Relaxed surfaces of TeLiO4H (Pc)

Miller indices refer to the conventional cell with roughly a = 4.6 Å, b = 6.1 Å, c = 5.1 Å, beta = 98.1°. A slab's termination, or an adsorbate's site, needn't be the most stable one. Unless it was free, the lattice is the bulk crystal's, which may come from another functional.

A (100) slab (6 H, 6 Li, 24 O and 6 Te atoms), relaxed in r2SCAN+D4 with the first 14 atoms held:
42
Lattice="5.1776 0 0 0 6.1312 0 0 0 26.8461" pbc="T T F"
H 3.509 2.105 11.833
H 0.92 4.026 11.833
O 3.699 2.179 12.831
O 1.11 3.952 12.831
O 1.305 0.622 12.903
O 3.893 5.509 12.903
Te 2.954 0.796 13.934
Te 0.365 5.335 13.934
Li 0.432 2.4 14.114
Li 3.021 3.731 14.114
O 4.645 0.69 14.907
O 2.056 5.441 14.907
O 2.254 2.124 15.013
O 4.843 4.007 15.013
H 4.976 2.002 7.698
H 2.387 4.129 7.698
O 4.06 2.174 7.973
O 1.472 3.957 7.973
O 1.808 0.587 8.199
O 4.396 5.545 8.199
Te 3.451 0.857 9.209
Te 0.862 5.275 9.209
O 5.13 0.628 10.225
O 2.541 5.503 10.225
O 2.847 2.136 10.414
O 0.258 3.995 10.414
Li 1.016 2.004 11.017
Li 3.605 4.127 11.017
H 4.665 2.824 17.223
H 2.076 3.307 17.223
O 0.188 2.17 17.406
O 2.777 3.962 17.406
O 3.069 0.548 17.598
O 0.48 5.584 17.598
Te 4.697 0.835 18.629
Te 2.109 5.296 18.629
O 1.214 0.679 19.63
O 3.803 5.452 19.63
O 4.04 2.095 19.802
O 1.451 4.037 19.802
Li 2.198 2.317 19.944
Li 4.787 3.815 19.944

A (100) slab (12 H, 12 Li, 48 O and 12 Te atoms), relaxed in r2SCAN+D4 with the first 32 atoms held:
84
Lattice="8.0249 0 0 1.3438 7.9116 0 0 0 28.3705" pbc="T T F"
H 3.67 1.894 11.833
H 0.532 2.633 11.833
H 8.354 5.85 11.833
H 5.216 6.589 11.833
O 3.736 1.702 12.831
O 0.711 2.536 12.831
O 8.42 5.658 12.831
O 5.395 6.491 12.831
O 6.721 0.58 12.903
O 6.001 3.36 12.903
O 3.381 4.536 12.903
O 2.661 7.316 12.903
Te 7.198 2.213 13.934
Te 4.311 3.163 13.934
Te 3.858 6.169 13.934
Te 8.996 7.119 13.934
Li 4.8 0.099 14.114
Li 2.112 1.218 14.114
Li 1.459 4.055 14.114
Li 6.797 5.174 14.114
O 0.184 0.852 14.907
O 5.483 1.939 14.907
O 4.868 4.808 14.907
O 2.143 5.895 14.907
O 2.846 2.841 15.013
O 7.761 3.604 15.013
O 7.53 6.797 15.013
O 4.421 7.559 15.013
H 3.078 2.595 16.537
H 7.965 3.333 16.537
H 7.763 6.551 16.537
H 4.625 7.289 16.537
H 4.834 0.953 7.377
H 5.981 5.267 7.439
Li 1.979 3.526 7.959
O 4.258 1.085 8.141
O 1.232 1.836 8.171
O 0.911 5.029 8.179
O 5.938 5.825 8.226
O 6.507 2.705 8.257
O 3.947 3.876 8.261
O 3.236 6.641 8.253
O 8.556 7.825 8.263
Li 2.557 0.625 9.305
Te 7.8 1.538 9.251
Te 4.875 2.494 9.341
Te 4.37 5.513 9.345
Te 1.482 6.402 9.253
Li 7.441 4.496 9.532
Li 6.753 7.354 9.677
O 0.705 0.136 10.248
O 6.066 1.271 10.267
O 5.37 4.136 10.318
O 2.724 5.317 10.34
O 3.444 2.057 10.393
O 8.202 2.918 10.436
O 8.078 6.14 10.437
O 5.029 6.89 10.387
O 3.241 2.387 17.536
O 4.826 7.157 17.54
O 0.76 0.044 17.589
O 6.133 1.235 17.581
O 8.11 3.327 17.565
O 5.395 4.099 17.646
O 7.793 6.347 17.555
O 2.759 5.252 17.687
Li 6.08 5.877 18.363
Li 4.078 0.876 18.488
Te 6.57 2.882 18.561
Te 8.479 7.803 18.577
Te 3.658 3.843 18.686
Li 0.942 4.744 18.742
Te 3.312 6.88 18.704
O 6.863 7.453 19.648
O 7.54 1.538 19.66
O 4.936 2.65 19.654
O 7.213 4.339 19.72
O 4.307 5.48 19.653
O 1.538 6.636 19.681
O 2.555 0.341 19.76
O 2.226 3.569 19.787
Li 1.507 1.869 19.949
H 6.867 7.874 20.517
H 6.747 4.38 20.564

A (001) slab (6 H, 6 Li, 24 O and 6 Te atoms), relaxed in r2SCAN+D4 with the first 14 atoms held:
42
Lattice="4.792 0 0 0 6.1312 0 0 0 28.3849" pbc="T T F"
O 0.363 0.69 12.212
O 0.428 4.007 12.427
Te 4.028 5.335 12.907
Li 4.192 2.4 13.007
H 1.86 4.026 13.05
O 2.803 3.952 13.427
O 2.836 0.622 13.632
O 4.66 5.441 14.753
O 4.725 2.124 14.968
Te 3.533 0.796 15.448
Li 3.696 3.731 15.548
H 1.365 2.105 15.591
O 2.307 2.179 15.968
O 2.341 5.509 16.173
O 1.181 0.627 6.861
O 4.174 4.072 7.35
H 2.844 4.203 7.548
Li 0.792 2.384 7.635
O 1.822 4.024 7.674
Te 0.536 5.392 7.829
O 3.818 0.468 8.579
O 0.954 2.047 9.838
O 0.861 5.383 9.754
Te 4.496 0.773 10.339
H 2.38 2.091 10.48
Li 0.267 3.682 10.548
O 3.32 2.196 10.855
O 3.297 5.518 11.128
O 4.145 0.709 17.299
O 4.186 3.968 17.525
Li 2.922 2.415 17.953
Te 3.049 5.345 17.994
H 0.835 4.052 18.149
O 1.766 4 18.562
O 1.793 0.652 18.662
O 3.69 5.564 19.78
Te 2.275 0.715 20.529
O 3.461 2.113 20.53
H 0.032 1.949 20.819
Li 2.11 3.724 20.788
O 1.039 2.073 21.005
O 1.715 5.506 21.593
